Relaxed crystal structures

Ba3BiCl3 (Pm-3m), relaxed in r2SCAN+rVV10:
{"group": "Pm-3m", "cell": {"a": 6.653}, "sites": [["Bi", "1a", 0, 0, 0], ["Ba", "3d", 0.5, 0, 0], ["Cl", "3c", 0, 0.5, 0.5]]}

Cs2BiCl5 (Cmcm), relaxed in r2SCAN+rVV10:
{"group": "Cmcm", "cell": {"a": 11.04, "b": 14.355, "c": 7.525}, "sites": [["Bi", "4c", 0, 0.145, 0.25], ["Cs", "8g", 0.2318, 0.8687, 0.25], ["Cl", "4a", 0, 0, 0], ["Cl", "8f", 0, 0.2706, 0.0015], ["Cl", "8g", 0.2434, 0.1245, 0.25]]}

Cs3BiCl6 (R-3c), relaxed in r2SCAN+rVV10:
{"group": "R-3c", "cell": {"a": 12.972, "c": 15.999}, "sites": [["Bi", "6b", 0, 0, 0], ["Cs", "18e", 0.3623, 0, 0.25], ["Cl", "36f", 0.1809, 0.0201, 0.0976]]}

Bi2I3Cl3 (Fdd2), relaxed in r2SCAN+rVV10:
{"group": "Fdd2", "cell": {"a": 12.024, "b": 24.928, "c": 8.049}, "sites": [["Bi", "16b", -0.0001, 0.0836, 0], ["Cl", "8a", 0, 0, 0.2261], ["I", "8a", 0, 0, 0.7212], ["Cl", "16b", 0.0199, 0.158, 0.2499], ["I", "16b", 0.003, 0.1707, 0.7328]]}

Cs2BiCl5 (C2/m), relaxed in r2SCAN+rVV10:
{"group": "C2/m", "cell": {"a": 16.996, "b": 7.37, "c": 10.166, "beta": 122.37}, "sites": [["Bi", "4i", 0.028, 0, 0.2243], ["Cs", "4i", 0.7095, 0, 0.3106], ["Cs", "4i", 0.3736, 0, 0.2147], ["Cl", "4g", 0, 0.2701, 0], ["Cl", "8j", 0.0807, 0.2545, 0.4333], ["Cl", "4i", 0.2018, 0, 0.2891], ["Cl", "4i", 0.8441, 0, 0.1435]]}

Bi2I3Cl3 (F222), relaxed in r2SCAN+rVV10:
{"group": "F222", "cell": {"a": 11.164, "b": 25.477, "c": 8.521}, "sites": [["Bi", "8f", 0, 0.0798, 0], ["Bi", "8i", 0.25, 0.1652, 0.25], ["Cl", "8g", 0, 0, 0.2166], ["Cl", "16k", 0.006, 0.156, 0.2258], ["I", "8h", 0.25, 0.25, 0.5078], ["I", "16k", 0.2751, 0.081, 0.993]]}

Bi2I3Cl3 (Fdd2), relaxed in LDA:
{"group": "Fdd2", "cell": {"a": 11.783, "b": 24.553, "c": 7.825}, "sites": [["Bi", "16b", 0.0007, 0.0834, 0], ["Cl", "8a", 0, 0, 0.2324], ["I", "8a", 0, 0, 0.7149], ["Cl", "16b", 0.0192, 0.1582, 0.2542], ["I", "16b", 0.0062, 0.171, 0.7296]]}

Bi2I3Cl3 (C2/c), relaxed in LDA:
{"group": "C2/c", "cell": {"a": 12.061, "b": 7.79, "c": 13.517, "beta": 116.57}, "sites": [["Bi", "8f", 0.9162, 0.8585, 0.0822], ["Cl", "4e", 0, 0.0901, 0.25], ["I", "4e", 0, 0.5662, 0.25], ["I", "8f", 0.8373, 0.1613, 0.9214], ["Cl", "8f", 0.8109, 0.6344, 0.9149]]}

Bi2I3Cl3 (C2), relaxed in LDA:
{"group": "C2", "cell": {"a": 11.761, "b": 8.031, "c": 13.312, "beta": 113.3}, "sites": [["Bi", "4c", 0.9088, 0, 0.8385], ["Bi", "4c", 0.0765, 0.2431, 0.6746], ["Cl", "2a", 0, 0.2306, 0], ["Cl", "2a", 0, 0.7708, 0], ["I", "2b", 0, 0.5127, 0.5], ["I", "2b", 0, 0.9738, 0.5], ["Cl", "4c", 0.847, 0.2386, 0.6833], ["Cl", "4c", 0.134, -0.0042, 0.8246], ["I", "4c", 0.832, 0.7159, 0.6753], ["I", "4c", 0.6591, 0.0097, 0.853]]}

Bi2I3Cl3 (C2/c), relaxed in r2SCAN+rVV10:
{"group": "C2/c", "cell": {"a": 12.26, "b": 8.017, "c": 13.785, "beta": 116.65}, "sites": [["Bi", "8f", 0.9153, 0.8609, 0.0823], ["Cl", "4e", 0, 0.0865, 0.25], ["I", "4e", 0, 0.5758, 0.25], ["I", "8f", 0.8393, 0.1568, 0.9205], ["Cl", "8f", 0.8132, 0.6375, 0.9186]]}

Cs2BiCl5 (C2/m), relaxed in r2SCAN:
{"group": "C2/m", "cell": {"a": 17.253, "b": 7.479, "c": 10.543, "beta": 123.37}, "sites": [["Bi", "4i", 0.0258, 0, 0.2191], ["Cs", "4i", 0.7099, 0, 0.3121], ["Cs", "4i", 0.37, 0, 0.2227], ["Cl", "4g", 0, 0.2639, 0], ["Cl", "8j", 0.0767, 0.2523, 0.4218], ["Cl", "4i", 0.2013, 0, 0.2959], ["Cl", "4i", 0.8434, 0, 0.1418]]}
